Relaxed structures: P-3m1 MgI2(0001) on P-3m1 La2O2Se(0001)

1 cell of MgI2(0001) on 1 of La2O2Se(0001), with [1-210] along [11-20]; the film is strained by −2.0% and −2.0% in the plane and +1.3% along its normal. The learned potential PET-MAD placed the film on the substrate, for up to three pairs of terminations. DFT then relaxed up to 6 Å on each side of the interface, with the rest of the substrate held and the rest of the film rigid, and the same atoms of each slab alone.

The interface (6 I, 6 La, 3 Mg, 6 O and 3 Se atoms), relaxed in r2SCAN+rVV10:
24
Lattice="4.074 0 0 -2.037 3.5282 0 0 0 53.76" pbc="T T F"
O -0.002 2.351 6.989
La 2.034 1.176 7.533
Se -0.001 0.003 9.613
La 0 2.352 11.687
O 2.037 1.176 12.317
O 0 2.352 14.087
La 2.037 1.176 14.717
Se 0 0 16.778
La 0 2.352 18.839
O 2.037 1.176 19.469
O 0 2.352 21.239
La 2.037 1.176 21.867
Se 0.001 0.001 23.929
La 0.001 2.354 25.98
O 2.038 1.178 26.549
I 0.013 2.385 29.639
Mg 2.05 1.21 31.319
I 0.013 0.034 33.017
I 0.018 2.394 36.575
Mg 2.055 1.218 38.267
I 0.019 0.042 39.96
I 0.02 2.39 43.487
Mg 2.059 1.212 45.172
I 0.021 0.039 46.854

The strained slab of P-3m1 MgI2(0001) alone (6 I and 3 Mg atoms), relaxed in r2SCAN+rVV10:
9
Lattice="4.074 0 0 -2.037 3.5282 0 0 0 30.24" pbc="T T F"
I 0.024 2.404 6.531
Mg 2.061 1.229 8.216
I 0.023 0.053 9.902
I 0.024 2.405 13.43
Mg 2.061 1.229 15.123
I 0.024 0.053 16.815
I 0.025 2.401 20.342
Mg 2.064 1.223 22.027
I 0.027 0.049 23.709
